Relaxed structures from a DFT study of the reaction SiH2Cl2(g) → SiH2Cl* + Cl* (dissociative adsorption) at the two atoms of one dimer (bare Si and bare Si) on otherwise H-covered Si(001)-2×1, with one C atom in the nearest like top site that isn't bonded to the site

They can include metastable forms and reference structures, such as a clean host or a free molecule. Learned potentials proposed many of the starting structures, and made any amorphous part.

A slab (CCl2H48Si112), relaxed in r2SCAN+rVV10 with the first 64 atoms held:
163
Lattice="15.3748 0 0 0 15.3748 0 0 0 27.5" pbc="T T F"
H 1.922 0.789 6
H 5.766 0.789 6
H 9.609 0.789 6
H 13.453 0.789 6
H 1.922 3.055 6
H 5.766 3.055 6
H 9.609 3.055 6
H 13.453 3.055 6
H 1.922 4.633 6
H 5.766 4.633 6
H 9.609 4.633 6
H 13.453 4.633 6
H 1.922 6.899 6
H 5.766 6.899 6
H 9.609 6.899 6
H 13.453 6.899 6
H 1.922 8.476 6
H 5.766 8.476 6
H 9.609 8.476 6
H 13.453 8.476 6
H 1.922 10.742 6
H 5.766 10.742 6
H 9.609 10.742 6
H 13.453 10.742 6
H 1.922 12.32 6
H 5.766 12.32 6
H 9.609 12.32 6
H 13.453 12.32 6
H 1.922 14.586 6
H 5.766 14.586 6
H 9.609 14.586 6
H 13.453 14.586 6
Si 1.922 1.922 6.968
Si 5.766 1.922 6.968
Si 9.609 1.922 6.968
Si 13.453 1.922 6.968
Si 1.922 5.766 6.968
Si 5.766 5.766 6.968
Si 9.609 5.766 6.968
Si 13.453 5.766 6.968
Si 1.922 9.609 6.968
Si 5.766 9.609 6.968
Si 9.609 9.609 6.968
Si 13.453 9.609 6.968
Si 1.922 13.453 6.968
Si 5.766 13.453 6.968
Si 9.609 13.453 6.968
Si 13.453 13.453 6.968
Si 0 1.922 8.327
Si 3.844 1.922 8.327
Si 7.687 1.922 8.327
Si 11.531 1.922 8.327
Si 0 5.766 8.327
Si 3.844 5.766 8.327
Si 7.687 5.766 8.327
Si 11.531 5.766 8.327
Si 0 9.609 8.327
Si 3.844 9.609 8.327
Si 7.687 9.609 8.327
Si 11.531 9.609 8.327
Si 0 13.453 8.327
Si 3.844 13.453 8.327
Si 7.687 13.453 8.327
Si 11.531 13.453 8.327
Si 3.887 0.006 9.697
Si 15.34 0.003 9.691
Si 3.864 3.844 9.675
Si 7.642 3.842 9.667
Si 11.58 3.845 9.665
Si 15.338 3.846 9.687
Si 3.887 7.68 9.697
Si 7.652 7.689 9.681
Si 11.574 7.688 9.683
Si 15.336 7.684 9.694
Si 3.877 11.531 9.688
Si 7.651 11.533 9.682
Si 11.561 11.533 9.688
Si 15.336 11.53 9.69
Si 7.646 15.372 9.678
Si 11.57 15.373 9.681
Si 9.614 3.84 10.896
Si 9.611 7.719 10.938
Si 9.604 15.35 10.931
Si 1.925 0.002 10.962
Si 1.918 3.842 10.96
Si 1.924 7.684 10.962
Si 1.921 11.529 10.96
Si 9.601 11.548 10.957
Si 13.448 0.01 11.14
Si 5.75 3.837 11.104
Si 13.449 3.852 11.131
Si 5.77 11.532 11.132
Si 13.445 11.525 11.14
Si 5.783 0.02 11.154
Si 5.787 7.662 11.152
Si 13.446 7.677 11.153
Si 9.626 1.912 12.19
Si 9.652 5.774 12.197
Si 1.927 1.924 12.28
Si 1.92 5.761 12.278
Si 1.923 9.607 12.279
Si 9.636 9.627 12.271
Si 1.922 13.452 12.276
Si 9.604 13.461 12.285
Si 13.437 1.945 12.54
Si 5.771 9.598 12.529
Si 5.774 13.459 12.537
Si 13.447 13.456 12.535
Si 5.809 1.967 12.556
Si 5.802 5.713 12.552
Si 13.414 5.748 12.568
Si 13.434 9.602 12.553
Si 11.373 1.949 13.744
Si 7.901 2.142 13.738
Si 7.89 5.472 13.737
Si 0.106 1.925 13.771
Si 3.75 1.928 13.77
Si 0.1 5.76 13.773
Si 3.744 5.75 13.769
Si 11.349 5.79 13.803
Si 0.107 9.606 13.771
Si 3.741 9.608 13.772
Si 7.806 9.586 13.76
Si 11.403 9.55 13.81
Si 0.11 13.452 13.77
Si 3.737 13.453 13.768
Si 7.798 13.508 13.79
Si 11.417 13.46 13.779
C 8.453 3.818 14.583
Si 8.733 7.544 14.566
Si 10.423 3.845 14.821
Si 0.722 0.002 14.986
Si 3.132 0.003 14.985
Si 10.806 0.028 14.974
Si 8.404 0.137 14.969
Si 0.712 3.843 14.996
Si 3.116 3.839 14.994
Si 0.717 7.682 14.988
Si 3.125 7.679 14.977
Si 0.72 11.529 14.989
Si 3.129 11.531 14.99
Si 8.425 11.536 14.995
Si 10.832 11.519 14.986
Si 10.942 7.665 15.2
H 8.064 3.824 15.61
H 5.789 5.69 16.011
H 10.642 3.812 16.297
H 0.193 0.002 16.383
H 3.664 0.001 16.38
H 7.875 0.122 16.366
H 11.348 0.059 16.365
H 0.18 3.84 16.392
H 3.655 3.843 16.39
H 0.2 7.682 16.388
H 3.65 7.676 16.378
H 0.189 11.53 16.385
H 3.666 11.531 16.383
H 7.883 11.507 16.386
H 11.345 11.54 16.388
Cl 6.787 8.118 17.186
Si 6.12 6.186 17.36
Cl 7.623 5.026 18.112
H 4.982 6.165 18.292

A slab (CCl2H48Si112), relaxed in r2SCAN+rVV10 with the first 64 atoms held:
163
Lattice="15.3748 0 0 0 15.3748 0 0 0 27.5" pbc="T T F"
H 1.922 0.789 6
H 5.766 0.789 6
H 9.609 0.789 6
H 13.453 0.789 6
H 1.922 3.055 6
H 5.766 3.055 6
H 9.609 3.055 6
H 13.453 3.055 6
H 1.922 4.633 6
H 5.766 4.633 6
H 9.609 4.633 6
H 13.453 4.633 6
H 1.922 6.899 6
H 5.766 6.899 6
H 9.609 6.899 6
H 13.453 6.899 6
H 1.922 8.476 6
H 5.766 8.476 6
H 9.609 8.476 6
H 13.453 8.476 6
H 1.922 10.742 6
H 5.766 10.742 6
H 9.609 10.742 6
H 13.453 10.742 6
H 1.922 12.32 6
H 5.766 12.32 6
H 9.609 12.32 6
H 13.453 12.32 6
H 1.922 14.586 6
H 5.766 14.586 6
H 9.609 14.586 6
H 13.453 14.586 6
Si 1.922 1.922 6.968
Si 5.766 1.922 6.968
Si 9.609 1.922 6.968
Si 13.453 1.922 6.968
Si 1.922 5.766 6.968
Si 5.766 5.766 6.968
Si 9.609 5.766 6.968
Si 13.453 5.766 6.968
Si 1.922 9.609 6.968
Si 5.766 9.609 6.968
Si 9.609 9.609 6.968
Si 13.453 9.609 6.968
Si 1.922 13.453 6.968
Si 5.766 13.453 6.968
Si 9.609 13.453 6.968
Si 13.453 13.453 6.968
Si 0 1.922 8.327
Si 3.844 1.922 8.327
Si 7.687 1.922 8.327
Si 11.531 1.922 8.327
Si 0 5.766 8.327
Si 3.844 5.766 8.327
Si 7.687 5.766 8.327
Si 11.531 5.766 8.327
Si 0 9.609 8.327
Si 3.844 9.609 8.327
Si 7.687 9.609 8.327
Si 11.531 9.609 8.327
Si 0 13.453 8.327
Si 3.844 13.453 8.327
Si 7.687 13.453 8.327
Si 11.531 13.453 8.327
Si 3.887 0.006 9.696
Si 15.34 0.003 9.689
Si 3.864 3.844 9.676
Si 7.64 3.842 9.668
Si 11.579 3.846 9.666
Si 15.34 3.846 9.687
Si 3.887 7.679 9.698
Si 7.65 7.688 9.683
Si 11.574 7.688 9.683
Si 15.339 7.683 9.694
Si 3.877 11.531 9.687
Si 7.651 11.533 9.682
Si 11.562 11.533 9.688
Si 15.337 11.53 9.689
Si 7.645 15.372 9.678
Si 11.569 15.373 9.68
Si 9.612 3.842 10.898
Si 9.61 7.72 10.938
Si 9.603 15.351 10.93
Si 1.924 0 10.959
Si 1.919 3.844 10.963
Si 1.926 7.681 10.965
Si 1.921 11.528 10.96
Si 9.602 11.549 10.956
Si 13.447 0.008 11.137
Si 5.749 3.839 11.106
Si 13.45 3.853 11.129
Si 13.448 7.677 11.15
Si 5.769 11.532 11.131
Si 13.447 11.525 11.139
Si 5.783 0.021 11.154
Si 5.786 7.659 11.155
Si 9.624 1.913 12.19
Si 9.648 5.777 12.201
Si 1.925 1.921 12.276
Si 1.928 5.761 12.287
Si 1.924 9.605 12.278
Si 9.637 9.628 12.269
Si 1.922 13.451 12.274
Si 9.605 13.462 12.285
Si 13.437 1.943 12.535
Si 5.767 9.598 12.526
Si 5.773 13.459 12.537
Si 13.448 13.456 12.533
Si 5.807 1.968 12.558
Si 5.798 5.711 12.561
Si 13.418 5.749 12.564
Si 13.438 9.602 12.551
Si 11.376 1.946 13.74
Si 7.902 2.143 13.739
Si 7.884 5.473 13.746
Si 0.103 1.922 13.765
Si 3.746 1.927 13.768
Si 3.746 5.748 13.79
Si 0.101 5.764 13.773
Si 11.354 5.792 13.797
Si 0.11 9.603 13.772
Si 3.738 9.603 13.773
Si 7.803 9.588 13.754
Si 11.406 9.551 13.805
Si 0.11 13.451 13.769
Si 3.736 13.452 13.767
Si 7.798 13.508 13.789
Si 11.418 13.46 13.777
C 8.461 3.819 14.586
Si 8.734 7.548 14.558
Si 10.431 3.845 14.814
Si 0.72 0.001 14.984
Si 3.13 0.002 14.983
Si 10.807 0.028 14.972
Si 8.405 0.136 14.968
Si 0.701 3.84 14.989
Si 3.102 3.83 14.997
Si 0.725 7.682 14.992
Si 3.136 7.68 14.995
Si 0.72 11.528 14.988
Si 3.129 11.529 14.987
Si 8.427 11.536 14.992
Si 10.834 11.518 14.983
Si 10.947 7.667 15.195
H 8.065 3.819 15.61
H 10.654 3.812 16.29
H 0.19 0.002 16.38
H 3.662 0.001 16.379
H 7.877 0.121 16.366
H 11.349 0.06 16.363
H 0.167 3.834 16.384
H 3.604 3.804 16.402
H 0.196 7.684 16.389
H 3.667 7.692 16.391
H 0.189 11.531 16.383
H 3.666 11.531 16.381
H 7.885 11.507 16.383
H 11.346 11.539 16.386
Cl 6.038 5.121 17.2
H 8.835 5.761 17.427
Cl 7.299 8.195 17.4
Si 7.557 6.246 17.978
H 7.488 6.188 19.447

A slab (CCl2H48Si112), relaxed in r2SCAN+rVV10 with the first 64 atoms held:
163
Lattice="15.3748 0 0 0 15.3748 0 0 0 27.5" pbc="T T F"
H 1.922 0.789 6
H 5.766 0.789 6
H 9.609 0.789 6
H 13.453 0.789 6
H 1.922 3.055 6
H 5.766 3.055 6
H 9.609 3.055 6
H 13.453 3.055 6
H 1.922 4.633 6
H 5.766 4.633 6
H 9.609 4.633 6
H 13.453 4.633 6
H 1.922 6.899 6
H 5.766 6.899 6
H 9.609 6.899 6
H 13.453 6.899 6
H 1.922 8.476 6
H 5.766 8.476 6
H 9.609 8.476 6
H 13.453 8.476 6
H 1.922 10.742 6
H 5.766 10.742 6
H 9.609 10.742 6
H 13.453 10.742 6
H 1.922 12.32 6
H 5.766 12.32 6
H 9.609 12.32 6
H 13.453 12.32 6
H 1.922 14.586 6
H 5.766 14.586 6
H 9.609 14.586 6
H 13.453 14.586 6
Si 1.922 1.922 6.968
Si 5.766 1.922 6.968
Si 9.609 1.922 6.968
Si 13.453 1.922 6.968
Si 1.922 5.766 6.968
Si 5.766 5.766 6.968
Si 9.609 5.766 6.968
Si 13.453 5.766 6.968
Si 1.922 9.609 6.968
Si 5.766 9.609 6.968
Si 9.609 9.609 6.968
Si 13.453 9.609 6.968
Si 1.922 13.453 6.968
Si 5.766 13.453 6.968
Si 9.609 13.453 6.968
Si 13.453 13.453 6.968
Si 0 1.922 8.327
Si 3.844 1.922 8.327
Si 7.687 1.922 8.327
Si 11.531 1.922 8.327
Si 0 5.766 8.327
Si 3.844 5.766 8.327
Si 7.687 5.766 8.327
Si 11.531 5.766 8.327
Si 0 9.609 8.327
Si 3.844 9.609 8.327
Si 7.687 9.609 8.327
Si 11.531 9.609 8.327
Si 0 13.453 8.327
Si 3.844 13.453 8.327
Si 7.687 13.453 8.327
Si 11.531 13.453 8.327
Si 3.887 0.006 9.696
Si 15.34 0.003 9.69
Si 3.863 3.843 9.673
Si 7.643 3.84 9.664
Si 11.584 3.844 9.663
Si 15.341 3.845 9.687
Si 3.887 7.68 9.699
Si 7.654 7.689 9.684
Si 11.572 7.689 9.688
Si 15.336 7.683 9.696
Si 3.874 11.532 9.686
Si 7.65 11.534 9.679
Si 11.56 11.532 9.69
Si 15.335 11.53 9.689
Si 7.646 15.373 9.678
Si 11.57 15.373 9.682
Si 9.617 3.836 10.889
Si 9.61 7.718 10.95
Si 9.604 15.352 10.931
Si 1.925 0.002 10.96
Si 1.919 3.844 10.961
Si 1.923 7.683 10.965
Si 1.918 11.529 10.96
Si 9.597 11.545 10.958
Si 13.448 0.01 11.141
Si 5.751 3.835 11.097
Si 13.453 3.852 11.132
Si 5.769 11.537 11.126
Si 13.446 11.525 11.142
Si 5.783 0.021 11.151
Si 5.789 7.663 11.153
Si 13.446 7.676 11.158
Si 9.626 1.914 12.189
Si 9.647 5.763 12.196
Si 1.929 1.923 12.278
Si 1.923 5.76 12.284
Si 1.917 9.608 12.278
Si 9.621 9.628 12.285
Si 1.921 13.453 12.275
Si 9.603 13.462 12.282
Si 13.44 1.946 12.542
Si 5.801 5.706 12.545
Si 5.764 9.608 12.522
Si 5.771 13.462 12.534
Si 13.449 13.457 12.536
Si 5.81 1.967 12.553
Si 13.427 5.745 12.574
Si 13.441 9.603 12.559
Si 11.374 1.947 13.744
Si 7.901 2.142 13.738
Si 7.883 5.461 13.728
Si 0.111 1.926 13.771
Si 3.752 1.929 13.767
Si 3.752 5.748 13.766
Si 0.11 5.76 13.789
Si 11.357 5.764 13.795
Si 0.112 9.603 13.784
Si 3.738 9.612 13.762
Si 7.782 9.609 13.776
Si 11.404 9.58 13.809
Si 0.11 13.452 13.772
Si 3.736 13.454 13.766
Si 7.796 13.518 13.784
Si 11.415 13.464 13.775
Si 8.675 7.548 14.541
C 8.452 3.816 14.591
Si 10.421 3.835 14.828
Si 0.724 0.003 14.986
Si 3.134 0.005 14.982
Si 10.805 0.029 14.972
Si 8.403 0.14 14.966
Si 0.725 3.838 15.002
Si 3.129 3.839 14.996
Si 0.752 7.682 14.994
Si 3.156 7.681 14.973
Si 0.722 11.531 14.994
Si 3.131 11.532 14.987
Si 10.823 11.537 14.997
Si 8.417 11.559 15.002
Si 10.874 7.666 15.097
H 8.054 3.823 15.615
H 10.642 3.81 16.303
H 0.196 0.004 16.382
H 3.667 0.001 16.377
H 7.872 0.122 16.363
H 11.347 0.057 16.363
H 0.201 3.818 16.399
H 3.672 3.84 16.387
H 0.274 7.682 16.403
H 3.694 7.687 16.366
H 0.194 11.539 16.391
H 3.672 11.531 16.379
H 7.879 11.54 16.395
H 11.335 11.566 16.398
Cl 13.342 5.823 17.336
Cl 13.312 9.19 17.565
Si 12.698 7.436 18.419
H 11.228 7.415 18.484
H 13.329 7.348 19.748
